Relaxed structures from a DFT study of the Σ79 (10 7 3)[-111] symmetric tilt grain boundary in bcc Mo

They can include metastable forms and reference structures, such as a clean host or a free molecule. Learned potentials proposed many of the starting structures, and made any amorphous part.

One form of the boundary (Mo146), relaxed in r2SCAN:
146
Lattice="2.7287 0 0 -0.9096 22.8657 0 0 0 37.114" pbc="T T T"
Mo 1.59 16.861 0.014
Mo -0.219 10.047 0.281
Mo 0.676 3.267 0.5
Mo 0.685 19.315 0.759
Mo 1.594 12.515 1.038
Mo -0.227 5.716 1.268
Mo -0.23 21.784 1.498
Mo 0.68 14.983 1.778
Mo 1.598 8.166 2.036
Mo 2.493 1.386 2.255
Mo -0.226 17.438 2.522
Mo 0.695 10.627 2.778
Mo 1.582 3.846 3.022
Mo 1.592 19.894 3.256
Mo -0.223 13.1 3.528
Mo 0.68 6.288 3.795
Mo 0.683 22.361 3.988
Mo 1.589 15.573 4.293
Mo -0.228 8.738 4.555
Mo 0.674 1.974 4.764
Mo 0.696 18.017 5.031
Mo 1.617 11.203 5.258
Mo 2.496 4.429 5.556
Mo -0.214 20.464 5.758
Mo 0.696 13.702 6.02
Mo 1.598 6.858 6.322
Mo 2.491 0.074 6.446
Mo -0.228 16.183 6.85
Mo 0.681 9.32 7.087
Mo 1.58 2.567 7.278
Mo 1.638 18.575 7.532
Mo -0.19 11.771 7.676
Mo 0.728 4.977 8.135
Mo 0.702 21.05 8.245
Mo 1.589 14.341 8.499
Mo 0.565 0.586 8.827
Mo 2.407 7.39 8.791
Mo 0.722 16.73 9.523
Mo 1.593 9.922 9.635
Mo -0.064 3.237 9.873
Mo -0.072 19.268 9.922
Mo 0.787 12.418 9.978
Mo 1.242 0.985 11.115
Mo 0.383 7.835 11.171
Mo -0.519 14.67 11.22
Mo 1.138 21.355 11.458
Mo 1.177 5.297 11.57
Mo 0.11 12.019 12.266
Mo 1.952 18.823 12.302
Mo 2.044 2.909 12.595
Mo 1.157 9.617 12.848
Mo 0.273 16.41 12.959
Mo 0.265 0.338 13.417
Mo 2.092 7.142 13.561
Mo 1.126 14 13.816
Mo 0.226 20.753 14.006
Mo 0.227 4.751 14.243
Mo 2.036 11.507 14.647
Mo 1.143 18.291 14.771
Mo 1.15 2.269 15.073
Mo 0.241 9.031 15.335
Mo 2.042 15.862 15.538
Mo 1.162 22.636 15.836
Mo 1.151 6.584 16.063
Mo 0.219 13.407 16.33
Mo -0.682 20.171 16.538
Mo 2.044 4.141 16.8
Mo 1.138 10.928 17.105
Mo 0.225 17.721 17.298
Mo 0.232 1.667 17.565
Mo 2.047 8.461 17.837
Mo 1.128 15.279 18.071
Mo 0.24 22.059 18.315
Mo 0.229 6.005 18.571
Mo 2.038 12.819 18.838
Mo 1.143 19.599 19.057
Mo 1.134 3.55 19.315
Mo 0.225 10.351 19.595
Mo -0.682 17.149 19.825
Mo 2.049 1.082 20.055
Mo 1.14 7.883 20.335
Mo 0.221 14.7 20.593
Mo -0.673 21.48 20.812
Mo 2.045 5.428 21.079
Mo 1.124 12.239 21.335
Mo 0.237 19.02 21.579
Mo 0.227 2.971 21.813
Mo 2.042 9.766 22.085
Mo 1.14 16.578 22.352
Mo 1.136 0.505 22.545
Mo 0.23 7.292 22.85
Mo 2.047 14.128 23.112
Mo 1.145 20.891 23.321
Mo 1.123 4.849 23.588
Mo 0.203 11.662 23.815
Mo -0.677 18.437 24.113
Mo 2.033 2.402 24.315
Mo 1.124 9.164 24.577
Mo 0.221 16.007 24.879
Mo -0.671 22.791 25.003
Mo 2.047 6.682 25.407
Mo 1.138 13.546 25.644
Mo 0.239 20.299 25.835
Mo 0.181 4.291 26.089
Mo 2.009 11.095 26.233
Mo 1.091 17.889 26.692
Mo 1.117 1.816 26.802
Mo 0.23 8.524 27.056
Mo -0.588 15.476 27.348
Mo 1.254 22.28 27.384
Mo 1.097 6.136 28.08
Mo 0.226 12.944 28.192
Mo 1.883 19.629 28.43
Mo 1.891 3.598 28.479
Mo 1.032 10.447 28.535
Mo 1.436 15.031 29.728
Mo 0.578 21.88 29.672
Mo 2.338 8.196 29.777
Mo 0.681 1.511 30.015
Mo 0.642 17.569 30.127
Mo 1.709 10.847 30.823
Mo -0.133 4.043 30.859
Mo -0.225 19.957 31.151
Mo 0.662 13.248 31.405
Mo 1.546 6.456 31.515
Mo 1.554 22.527 31.974
Mo -0.273 15.723 32.118
Mo 0.693 8.866 32.373
Mo 1.593 2.113 32.563
Mo 1.592 18.115 32.8
Mo -0.217 11.359 33.204
Mo 0.676 4.574 33.328
Mo 0.669 20.597 33.63
Mo 1.579 13.835 33.892
Mo -0.223 7.004 34.095
Mo 0.657 0.23 34.392
Mo 0.668 16.282 34.62
Mo 1.6 9.458 34.887
Mo 2.502 2.695 35.095
Mo -0.225 18.725 35.357
Mo 0.681 11.938 35.662
Mo 1.594 5.145 35.855
Mo 1.587 21.199 36.122
Mo -0.228 14.404 36.394
Mo 0.691 7.587 36.628
Mo 1.579 0.806 36.872

One form of the boundary (Mo146), relaxed in r2SCAN:
146
Lattice="2.7287 0 0 -0.9096 22.8657 0 0 0 37.1008" pbc="T T T"
Mo 1.907 18.664 0.031
Mo 0.101 11.843 0.208
Mo 1.062 4.974 0.395
Mo 1.017 21.092 0.784
Mo 1.906 14.318 0.996
Mo 0.145 7.451 1.121
Mo 1.037 0.657 1.516
Mo 0.994 16.79 1.785
Mo 1.935 9.953 1.9
Mo 0.173 3.092 2.183
Mo 0.096 19.244 2.582
Mo 1.006 12.434 2.715
Mo 1.986 5.554 2.874
Mo -0.783 21.663 3.336
Mo 0.087 14.89 3.487
Mo 1.044 8.044 3.565
Mo 1.965 1.243 4.07
Mo 1.916 17.376 4.308
Mo 0.111 10.545 4.379
Mo 1.117 3.669 4.643
Mo 1.024 19.805 5.176
Mo 0.185 6.175 5.341
Mo 1.909 12.994 5.262
Mo 0.08 22.214 5.84
Mo 1.889 8.559 5.943
Mo 0.949 15.4 5.899
Mo 0.188 1.882 6.637
Mo 1.03 11.137 6.863
Mo 0.144 17.976 6.853
Mo 2.165 4.406 6.996
Mo -0.042 9.054 8.209
Mo 1.76 15.818 8.206
Mo 0.872 22.712 8.236
Mo 0.765 6.571 8.46
Mo -0.035 13.28 8.493
Mo 1.745 20.132 8.579
Mo 1.557 4.017 9.354
Mo 0.828 10.965 9.665
Mo -0.114 17.768 9.679
Mo 2.605 1.614 9.948
Mo 1.732 8.384 10.479
Mo 0.825 15.216 10.524
Mo -0.096 22.003 10.632
Mo -0.139 5.946 11.036
Mo 1.714 12.825 11.239
Mo 0.779 19.622 11.325
Mo 0.785 3.479 11.786
Mo -0.085 10.332 12.113
Mo 1.707 17.162 12.183
Mo 1.704 1.024 12.455
Mo 0.823 7.826 12.869
Mo -0.109 14.692 12.99
Mo 1.697 21.459 13.166
Mo 1.71 5.356 13.553
Mo 0.799 12.224 13.775
Mo -0.139 19.037 13.91
Mo -0.107 2.898 14.277
Mo 1.723 9.729 14.575
Mo 0.773 16.581 14.699
Mo 0.785 0.462 14.986
Mo -0.088 7.242 15.332
Mo 1.697 14.107 15.484
Mo 0.772 20.898 15.706
Mo 0.816 4.779 16.06
Mo -0.109 11.625 16.273
Mo 1.67 18.464 16.447
Mo 1.718 2.337 16.797
Mo 0.82 9.135 17.053
Mo -0.142 15.997 17.195
Mo 1.697 22.771 17.521
Mo 1.733 6.659 17.823
Mo 0.783 13.514 17.973
Mo -0.15 20.34 18.232
Mo -0.088 4.201 18.581
Mo 1.718 11.023 18.758
Mo 0.757 17.891 18.945
Mo 0.802 1.774 19.334
Mo -0.087 8.548 19.546
Mo 1.674 15.415 19.671
Mo 0.782 22.209 20.066
Mo 0.825 6.075 20.335
Mo -0.116 12.913 20.45
Mo 1.647 19.774 20.734
Mo 1.723 3.622 21.132
Mo 0.813 10.431 21.265
Mo -0.167 17.311 21.425
Mo 2.603 1.203 21.887
Mo 1.732 7.976 22.037
Mo 0.775 14.822 22.116
Mo -0.146 21.623 22.62
Mo -0.097 5.489 22.859
Mo 1.708 12.321 22.929
Mo 0.702 19.197 23.193
Mo 0.795 3.06 23.726
Mo -0.09 9.871 23.813
Mo 1.634 16.691 23.891
Mo 1.739 0.652 24.391
Mo 0.871 7.466 24.45
Mo -0.07 14.307 24.493
Mo 1.631 20.984 25.187
Mo 1.675 4.889 25.404
Mo 0.79 11.729 25.414
Mo -0.346 18.46 25.547
Mo 0.947 0.153 26.786
Mo 0.059 7.047 26.756
Mo 1.861 13.812 26.759
Mo 1.854 9.585 27.044
Mo 1.054 16.295 27.01
Mo 0.074 2.734 27.13
Mo 0.263 18.849 27.904
Mo 1.934 5.098 28.229
Mo 0.991 11.9 28.215
Mo -0.786 21.251 28.498
Mo 0.088 14.482 29.029
Mo 0.994 7.65 29.075
Mo 1.915 0.863 29.182
Mo 1.958 16.919 29.587
Mo 0.105 10.041 29.789
Mo 1.04 3.243 29.876
Mo 1.034 19.387 30.337
Mo 0.112 5.704 30.734
Mo 1.904 12.534 30.663
Mo 0.115 21.841 31.005
Mo 0.996 15.04 31.42
Mo 1.928 8.174 31.54
Mo 0.122 1.407 31.717
Mo 0.109 17.51 32.103
Mo 1.02 10.642 32.325
Mo 1.958 3.829 32.461
Mo 1.926 19.968 32.828
Mo 0.096 13.137 33.125
Mo 1.046 6.284 33.249
Mo 1.034 22.404 33.537
Mo 1.907 15.623 33.882
Mo 0.122 8.759 34.034
Mo 1.047 1.968 34.256
Mo 1.003 18.087 34.61
Mo 1.929 11.241 34.823
Mo 0.149 4.402 34.998
Mo 0.101 20.529 35.348
Mo 0.999 13.731 35.604
Mo 1.961 6.868 35.746
Mo 0.122 0.095 36.072
Mo 0.086 16.207 36.373
Mo 1.036 9.352 36.523
Mo 1.97 2.526 36.782

One form of the boundary (Mo144), relaxed in r2SCAN:
144
Lattice="2.7287 0 0 -0.9096 22.8657 0 0 0 36.6145" pbc="T T T"
Mo 1.584 16.969 0.036
Mo -0.203 10.09 0.323
Mo 0.709 3.273 0.551
Mo 0.688 19.416 0.766
Mo 1.602 12.589 1.069
Mo -0.196 5.724 1.314
Mo -0.212 21.853 1.536
Mo 0.684 15.08 1.793
Mo 1.616 8.19 2.067
Mo 2.524 1.41 2.319
Mo -0.225 17.546 2.539
Mo 0.706 10.674 2.783
Mo 1.615 3.847 3.082
Mo 1.602 19.996 3.303
Mo -0.221 13.174 3.523
Mo 0.712 6.296 3.816
Mo 0.698 22.432 4.104
Mo 1.593 15.663 4.284
Mo -0.214 8.772 4.549
Mo 0.718 1.985 4.871
Mo 0.698 18.121 5.047
Mo 1.621 11.254 5.226
Mo 2.537 4.421 5.611
Mo -0.201 20.577 5.85
Mo 0.697 13.767 5.983
Mo 1.612 6.883 6.296
Mo 2.523 0.16 6.706
Mo -0.224 16.256 6.823
Mo 0.681 9.363 7.049
Mo 1.66 2.545 7.407
Mo 1.639 18.656 7.525
Mo -0.191 11.812 7.614
Mo 0.729 5.02 8.123
Mo 1.583 14.389 8.431
Mo 0.696 21.18 8.377
Mo 2.409 7.427 8.722
Mo 0.741 0.695 9.409
Mo 0.711 16.744 9.485
Mo 1.592 9.968 9.602
Mo -0.046 3.242 9.824
Mo 0.777 12.456 9.884
Mo -0.12 19.24 9.869
Mo 0.371 7.818 11.067
Mo -0.521 14.658 11.121
Mo 1.324 21.476 11.131
Mo 1.152 5.284 11.419
Mo 0.088 11.963 12.136
Mo 1.973 2.731 12.228
Mo 1.93 18.798 12.186
Mo 1.141 9.57 12.73
Mo 0.262 16.39 12.836
Mo 0.291 0.315 12.908
Mo 2.082 7.06 13.41
Mo 1.114 13.961 13.671
Mo 0.219 20.767 13.759
Mo 0.222 4.625 13.978
Mo 2.015 11.455 14.499
Mo 1.12 18.289 14.607
Mo 1.149 2.172 14.734
Mo 0.231 8.953 15.175
Mo 2.028 15.837 15.377
Mo 1.131 22.614 15.509
Mo 1.157 6.474 15.855
Mo 0.203 13.37 16.156
Mo -0.7 20.174 16.313
Mo 2.04 4.025 16.531
Mo 1.125 10.862 16.925
Mo 0.201 17.718 17.108
Mo 0.218 1.588 17.291
Mo 2.044 8.367 17.631
Mo 1.111 15.257 17.883
Mo 0.208 22.03 18.072
Mo 0.235 5.896 18.344
Mo 2.022 12.776 18.63
Mo 1.111 19.592 18.858
Mo 1.131 3.45 19.073
Mo 0.217 10.277 19.377
Mo 2.015 17.142 19.621
Mo 2.031 1.013 19.843
Mo 1.135 7.785 20.1
Mo 0.203 14.675 20.374
Mo -0.705 21.456 20.626
Mo 2.044 5.319 20.847
Mo 1.114 12.192 21.09
Mo 0.204 19.019 21.39
Mo 0.218 2.87 21.611
Mo 2.04 9.692 21.83
Mo 1.108 16.57 22.123
Mo 1.121 0.434 22.411
Mo 0.226 7.203 22.591
Mo 2.034 14.094 22.856
Mo 1.101 20.881 23.178
Mo 1.121 4.745 23.354
Mo 0.198 11.612 23.533
Mo -0.718 18.444 23.918
Mo 2.02 2.289 24.157
Mo 1.122 9.099 24.29
Mo 0.207 15.983 24.603
Mo -0.703 22.706 25.013
Mo 2.043 6.61 25.13
Mo 1.138 13.503 25.357
Mo 0.159 20.321 25.714
Mo 0.18 4.21 25.832
Mo 2.01 11.054 25.921
Mo 1.09 17.846 26.43
Mo 1.123 1.686 26.685
Mo 0.236 8.476 26.738
Mo -0.59 15.438 27.029
Mo 1.078 22.171 27.716
Mo 1.108 6.122 27.792
Mo 0.227 12.898 27.909
Mo 1.865 19.623 28.131
Mo 1.939 3.626 28.177
Mo 1.042 10.41 28.192
Mo 0.495 1.389 29.438
Mo 2.34 8.208 29.429
Mo 1.448 15.048 29.374
Mo 0.667 17.582 29.726
Mo 1.731 10.903 30.443
Mo -0.111 4.067 30.494
Mo -0.153 20.135 30.535
Mo 0.678 13.296 31.037
Mo 1.557 6.476 31.144
Mo 1.528 22.551 31.216
Mo -0.263 15.806 31.717
Mo 0.705 8.904 31.979
Mo 1.6 2.099 32.066
Mo 1.597 18.241 32.285
Mo -0.196 11.411 32.806
Mo 0.699 4.577 32.914
Mo 0.67 20.693 33.041
Mo 1.588 13.913 33.482
Mo -0.209 7.029 33.684
Mo 0.688 0.252 33.816
Mo 0.662 16.392 34.162
Mo 1.617 9.496 34.464
Mo 2.519 2.692 34.62
Mo -0.221 18.841 34.838
Mo 0.694 12.003 35.232
Mo 1.618 5.148 35.416
Mo 1.601 21.278 35.598
Mo -0.225 14.498 35.938
Mo 0.708 7.608 36.19
Mo 1.611 0.836 36.379

One form of the boundary (Mo146), relaxed in r2SCAN:
146
Lattice="2.7287 0 0 -0.9096 22.8657 0 0 0 37.1133" pbc="T T T"
Mo 1.8 10.519 0
Mo 0.009 3.708 0.235
Mo 0.026 19.766 0.474
Mo 0.884 12.994 0.752
Mo 1.818 6.158 1.005
Mo -0.872 22.225 1.215
Mo -0.01 15.455 1.511
Mo 0.891 8.618 1.753
Mo 1.841 1.834 1.98
Mo 1.85 17.89 2.248
Mo -0.024 11.093 2.472
Mo 0.915 4.296 2.765
Mo 0.959 20.335 2.993
Mo 1.79 13.591 3.259
Mo -0.005 6.73 3.522
Mo 0.047 22.807 3.696
Mo 0.918 16.051 4.067
Mo 1.794 9.177 4.252
Mo 0.031 2.431 4.479
Mo 0.098 18.452 4.754
Mo 0.845 11.663 4.899
Mo 1.825 4.89 5.331
Mo -0.824 20.94 5.51
Mo -0.064 14.191 5.78
Mo 0.883 7.257 6.015
Mo 1.84 0.471 6.098
Mo -0.067 9.748 6.723
Mo 1.91 16.594 6.694
Mo 0.946 3.088 6.974
Mo 1.596 12.169 7.242
Mo 1.176 19.135 7.155
Mo -0.023 1.077 8.359
Mo 1.784 7.905 8.37
Mo 0.883 14.681 8.415
Mo -0.096 21.44 8.543
Mo -0.009 5.315 8.567
Mo 2.042 12.28 9.587
Mo 0.696 18.907 9.568
Mo 0.904 3.011 9.818
Mo 0.087 9.781 10.011
Mo 1.788 16.489 10.169
Mo 1.79 0.42 10.634
Mo 0.926 7.256 10.726
Mo 0.046 14.148 11.117
Mo 1.739 20.866 11.2
Mo 1.798 4.866 11.413
Mo 1.001 11.615 11.915
Mo -0.04 18.409 12.012
Mo -0.006 2.387 12.285
Mo 1.87 9.154 12.512
Mo 0.897 15.994 12.783
Mo -0.018 22.759 13.043
Mo 0.015 6.704 13.236
Mo 1.847 13.519 13.594
Mo 0.871 20.301 13.748
Mo 0.892 4.266 13.987
Mo 0.051 11.028 14.34
Mo 1.798 17.855 14.531
Mo 1.799 1.795 14.773
Mo 0.927 8.568 15.032
Mo -0.003 15.406 15.31
Mo 1.799 22.192 15.529
Mo 1.82 6.123 15.765
Mo 0.93 12.927 16.076
Mo -0.023 19.736 16.277
Mo -0.022 3.679 16.517
Mo 1.848 10.454 16.82
Mo 0.899 17.28 17.045
Mo 0.885 1.216 17.272
Mo 0.013 7.993 17.543
Mo 1.824 14.821 17.813
Mo 0.889 21.621 18.034
Mo 0.899 5.548 18.288
Mo 0.019 12.347 18.557
Mo 1.81 19.157 18.791
Mo 1.793 3.1 19.031
Mo 0.935 9.871 19.309
Mo 0.001 16.708 19.562
Mo 2.691 0.641 19.772
Mo 1.829 7.411 20.068
Mo 0.929 14.248 20.309
Mo -0.021 21.032 20.536
Mo -0.031 4.976 20.805
Mo 1.843 11.772 21.029
Mo 0.904 18.57 21.321
Mo 0.86 2.531 21.549
Mo 0.029 9.275 21.816
Mo 1.824 16.135 22.079
Mo 1.772 0.059 22.252
Mo 0.901 6.815 22.623
Mo 0.025 13.688 22.808
Mo 1.788 20.435 23.035
Mo 1.722 4.413 23.311
Mo 0.975 11.203 23.456
Mo -0.006 17.976 23.888
Mo 2.643 1.926 24.066
Mo 1.883 8.674 24.336
Mo 0.936 15.609 24.571
Mo -0.021 22.394 24.655
Mo -0.091 6.272 25.251
Mo 1.886 13.117 25.279
Mo 0.873 19.778 25.531
Mo 0.644 3.731 25.712
Mo 0.223 10.697 25.799
Mo 0.035 14.961 26.927
Mo 1.843 21.789 26.916
Mo 0.936 8.185 26.972
Mo 1.916 1.426 27.099
Mo 1.828 17.551 27.123
Mo 1.123 3.959 28.125
Mo -0.222 10.586 28.143
Mo 0.915 19.855 28.374
Mo 1.733 13.085 28.568
Mo 0.031 6.377 28.726
Mo 0.029 22.445 29.191
Mo 0.894 15.61 29.283
Mo 1.774 8.718 29.673
Mo 0.08 2 29.757
Mo 0.021 18 29.97
Mo 0.818 11.251 30.471
Mo 1.859 4.457 30.568
Mo 1.825 20.479 30.841
Mo -0.051 13.711 31.069
Mo 0.922 6.872 31.34
Mo 1.838 0.107 31.6
Mo 1.804 16.162 31.793
Mo -0.028 9.346 32.15
Mo 0.948 2.565 32.305
Mo 0.927 18.6 32.543
Mo 1.768 11.838 32.897
Mo 0.021 5.01 33.088
Mo 0.02 21.071 33.33
Mo 0.892 14.297 33.588
Mo 1.822 7.46 33.867
Mo 0.02 0.674 34.086
Mo 0 16.743 34.321
Mo 0.889 9.938 34.633
Mo 1.842 3.13 34.834
Mo 1.841 19.187 35.074
Mo -0.029 12.412 35.376
Mo 0.92 5.586 35.602
Mo 0.934 21.65 35.828
Mo 1.806 14.873 36.1
Mo -0.005 8.045 36.37
Mo 0.93 1.244 36.591
Mo 0.921 17.318 36.845

The cleaved cell (Mo146), relaxed in r2SCAN:
146
Lattice="2.7287 0 0 -0.9096 22.8657 0 0 0 50.114" pbc="T T F"
Mo 0.183 3.304 6.217
Mo 1.095 0.89 6.88
Mo 0.17 7.671 7.175
Mo 1.138 21.331 7.607
Mo 1.091 5.249 7.726
Mo 0.191 12.019 8.16
Mo -0.689 18.901 8.342
Mo 2.062 2.792 8.515
Mo 1.1 9.611 8.714
Mo 0.222 16.422 9.077
Mo 0.224 0.331 9.266
Mo 2.085 7.147 9.478
Mo 1.14 13.962 9.7
Mo 0.23 20.732 10.019
Mo 0.242 4.696 10.243
Mo 2.09 11.497 10.469
Mo 1.146 18.279 10.746
Mo 1.141 2.221 11.041
Mo 0.245 9.034 11.225
Mo 2.085 15.823 11.481
Mo 1.134 22.622 11.779
Mo 1.138 6.567 12.025
Mo 0.252 13.372 12.219
Mo -0.676 20.152 12.526
Mo 2.031 4.11 12.768
Mo 1.143 10.911 13.013
Mo 0.234 17.689 13.26
Mo 0.232 1.642 13.526
Mo 2.033 8.456 13.756
Mo 1.152 15.237 14.016
Mo 0.239 22.048 14.277
Mo 0.233 5.995 14.514
Mo 2.038 12.793 14.755
Mo 1.16 19.579 15.029
Mo 1.137 3.535 15.263
Mo 0.231 10.335 15.511
Mo -0.661 17.125 15.775
Mo 2.052 1.063 16.018
Mo 1.14 7.872 16.259
Mo 0.241 14.672 16.532
Mo -0.668 21.456 16.775
Mo 2.048 5.415 17.025
Mo 1.133 12.214 17.258
Mo 0.251 18.989 17.54
Mo 0.227 2.956 17.77
Mo 2.045 9.745 18.018
Mo 1.156 16.546 18.299
Mo 1.144 0.486 18.505
Mo 0.227 7.276 18.79
Mo 2.06 14.099 19.055
Mo 1.159 20.868 19.275
Mo 1.127 4.833 19.538
Mo 0.209 11.639 19.752
Mo -0.658 18.41 20.07
Mo 2.038 2.386 20.269
Mo 1.129 9.148 20.518
Mo 0.238 15.981 20.825
Mo -0.663 22.772 20.959
Mo 2.056 6.668 21.346
Mo 1.155 13.518 21.59
Mo 0.256 20.272 21.789
Mo 0.188 4.274 22.039
Mo 2.017 11.075 22.176
Mo 1.116 17.864 22.652
Mo 1.119 1.794 22.763
Mo 0.242 8.504 23.001
Mo -0.57 15.446 23.289
Mo 1.261 22.254 23.338
Mo 1.105 6.121 24.03
Mo 0.244 12.929 24.154
Mo 1.891 3.581 24.436
Mo 1.924 19.633 24.376
Mo 1.047 10.427 24.483
Mo 0.574 21.893 25.632
Mo 2.321 8.181 25.717
Mo 1.436 15.053 25.672
Mo 0.687 1.521 25.991
Mo 0.634 17.594 26.094
Mo -0.131 4.051 26.816
Mo 1.721 10.874 26.761
Mo -0.226 19.977 27.118
Mo 0.661 13.279 27.35
Mo 1.537 6.465 27.471
Mo 1.552 22.545 27.945
Mo -0.272 15.752 28.074
Mo 0.695 8.885 28.311
Mo 1.596 2.13 28.532
Mo 1.591 18.144 28.775
Mo -0.214 11.386 29.144
Mo 0.676 4.592 29.289
Mo 0.665 20.624 29.603
Mo 1.578 13.866 29.845
Mo -0.219 7.028 30.043
Mo 0.652 0.252 30.367
Mo 0.665 16.312 30.578
Mo 1.603 9.484 30.831
Mo 2.502 2.714 31.063
Mo -0.236 18.755 31.33
Mo 0.682 11.966 31.603
Mo 1.597 5.164 31.815
Mo 1.58 21.227 32.1
Mo -0.235 14.437 32.343
Mo 0.694 7.608 32.571
Mo 1.578 0.831 32.86
Mo 1.585 16.896 33.091
Mo -0.222 10.074 33.335
Mo 0.684 3.291 33.585
Mo 0.676 19.354 33.859
Mo 1.59 12.545 34.093
Mo -0.218 5.744 34.339
Mo -0.233 21.819 34.607
Mo 0.675 15.017 34.852
Mo 1.606 8.198 35.083
Mo 2.483 1.413 35.361
Mo -0.23 17.478 35.601
Mo 0.686 10.666 35.835
Mo 1.596 3.858 36.099
Mo 1.57 19.94 36.36
Mo -0.229 13.126 36.586
Mo 0.68 6.309 36.854
Mo 0.678 22.397 37.103
Mo 1.569 15.594 37.346
Mo -0.229 8.772 37.587
Mo 0.697 1.993 37.896
Mo 0.675 18.052 38.09
Mo 1.582 11.241 38.334
Mo 2.53 4.444 38.634
Mo -0.219 20.521 38.891
Mo 0.68 13.707 39.073
Mo 1.592 6.9 39.368
Mo 2.536 0.119 39.647
Mo -0.22 16.182 39.872
Mo 0.678 9.353 40.095
Mo 1.585 2.584 40.416
Mo 1.622 18.633 40.637
Mo -0.238 11.817 40.848
Mo 0.668 5.044 41.038
Mo 0.637 21.098 41.401
Mo 1.6 14.278 41.599
Mo -0.242 7.523 41.772
Mo 0.636 0.641 41.955
Mo 0.629 16.735 42.389
Mo 1.586 9.952 42.507
Mo -0.293 19.157 42.94
Mo 0.633 12.377 43.234
Mo -0.279 14.79 43.897

The cleaved cell (Mo146), relaxed in r2SCAN:
146
Lattice="2.7287 0 0 -0.9096 22.8657 0 0 0 50.114" pbc="T T F"
Mo 0.169 7.674 6.474
Mo 1.087 5.256 7.134
Mo 0.171 12.025 7.431
Mo -0.733 18.836 7.709
Mo 2.03 2.839 7.85
Mo 1.085 9.617 7.988
Mo 0.182 16.398 8.353
Mo 0.2 0.369 8.589
Mo 2.052 7.152 8.77
Mo 1.14 13.967 8.968
Mo 0.201 20.773 9.213
Mo 0.209 4.689 9.518
Mo 2.077 11.51 9.739
Mo 1.16 18.302 9.997
Mo 1.132 2.226 10.256
Mo 0.234 9.055 10.505
Mo 2.072 15.841 10.744
Mo 1.154 22.637 10.987
Mo 1.132 6.58 11.299
Mo 0.242 13.38 11.498
Mo -0.666 20.183 11.743
Mo 2.029 4.113 12.029
Mo 1.122 10.923 12.284
Mo 0.227 17.713 12.531
Mo 0.215 1.642 12.761
Mo 2.023 8.464 13.036
Mo 1.137 15.258 13.282
Mo 0.223 22.052 13.516
Mo 0.225 6.003 13.785
Mo 2.029 12.809 14.025
Mo 1.134 19.596 14.275
Mo 1.133 3.543 14.526
Mo 0.218 10.351 14.777
Mo -0.674 17.141 15.031
Mo 2.044 1.078 15.259
Mo 1.133 7.882 15.528
Mo 0.228 14.691 15.792
Mo -0.676 21.48 16.017
Mo 2.04 5.424 16.288
Mo 1.123 12.23 16.525
Mo 0.242 19.013 16.783
Mo 0.22 2.964 17.027
Mo 2.033 9.761 17.283
Mo 1.142 16.568 17.558
Mo 1.131 0.495 17.755
Mo 0.221 7.287 18.054
Mo 2.045 14.115 18.316
Mo 1.144 20.882 18.528
Mo 1.12 4.843 18.796
Mo 0.197 11.652 19.017
Mo -0.676 18.429 19.323
Mo 2.031 2.397 19.526
Mo 1.118 9.159 19.781
Mo 0.223 15.998 20.085
Mo -0.672 22.784 20.215
Mo 2.047 6.678 20.609
Mo 1.144 13.535 20.847
Mo 0.245 20.289 21.046
Mo 0.18 4.285 21.298
Mo 2.008 11.087 21.437
Mo 1.094 17.879 21.897
Mo 1.115 1.808 22.017
Mo 0.232 8.517 22.263
Mo -0.583 15.463 22.551
Mo 1.259 22.27 22.596
Mo 1.094 6.133 23.289
Mo 0.231 12.937 23.401
Mo 1.886 19.616 23.646
Mo 1.886 3.591 23.693
Mo 1.033 10.439 23.747
Mo 1.438 15.032 24.936
Mo 0.58 21.878 24.885
Mo 2.336 8.186 24.986
Mo 0.686 1.511 25.231
Mo 0.645 17.573 25.349
Mo 1.714 10.85 26.033
Mo -0.129 4.039 26.074
Mo -0.223 19.957 26.366
Mo 0.664 13.253 26.614
Mo 1.546 6.454 26.732
Mo 1.555 22.529 27.192
Mo -0.27 15.727 27.332
Mo 0.699 8.866 27.581
Mo 1.599 2.113 27.783
Mo 1.594 18.12 28.022
Mo -0.216 11.364 28.416
Mo 0.678 4.578 28.545
Mo 0.672 20.605 28.851
Mo 1.578 13.841 29.107
Mo -0.219 7.01 29.309
Mo 0.661 0.236 29.616
Mo 0.67 16.289 29.836
Mo 1.605 9.465 30.099
Mo 2.503 2.701 30.312
Mo -0.226 18.732 30.58
Mo 0.682 11.945 30.875
Mo 1.599 5.147 31.073
Mo 1.588 21.206 31.344
Mo -0.231 14.412 31.608
Mo 0.692 7.589 31.841
Mo 1.578 0.813 32.097
Mo 1.59 16.87 32.347
Mo -0.22 10.052 32.606
Mo 0.684 3.272 32.84
Mo 0.679 19.327 33.097
Mo 1.592 12.523 33.365
Mo -0.216 5.729 33.6
Mo -0.229 21.796 33.844
Mo 0.681 14.994 34.113
Mo 1.602 8.182 34.361
Mo 2.502 1.394 34.604
Mo -0.226 17.458 34.856
Mo 0.693 10.646 35.112
Mo 1.587 3.852 35.356
Mo 1.593 19.917 35.605
Mo -0.224 13.108 35.86
Mo 0.683 6.299 36.119
Mo 0.689 22.379 36.349
Mo 1.575 15.571 36.61
Mo -0.223 8.751 36.874
Mo 0.678 1.982 37.099
Mo 0.678 18.024 37.356
Mo 1.587 11.222 37.611
Mo 2.519 4.437 37.89
Mo -0.235 20.478 38.102
Mo 0.679 13.691 38.348
Mo 1.618 6.879 38.655
Mo 2.501 0.09 38.83
Mo -0.218 16.163 39.14
Mo 0.692 9.337 39.381
Mo 1.62 2.573 39.629
Mo 1.618 18.605 39.88
Mo -0.232 11.801 40.126
Mo 0.722 5.036 40.455
Mo 0.68 21.06 40.611
Mo 1.6 14.274 40.878
Mo -0.231 7.491 41.059
Mo 0.683 0.661 41.342
Mo 0.652 16.747 41.67
Mo 1.597 9.953 41.791
Mo 2.446 3.087 42.037
Mo -0.239 19.193 42.289
Mo 0.64 12.379 42.508
Mo 1.523 21.659 43.003
Mo -0.277 14.794 43.171
Mo 1.576 1.159 43.64
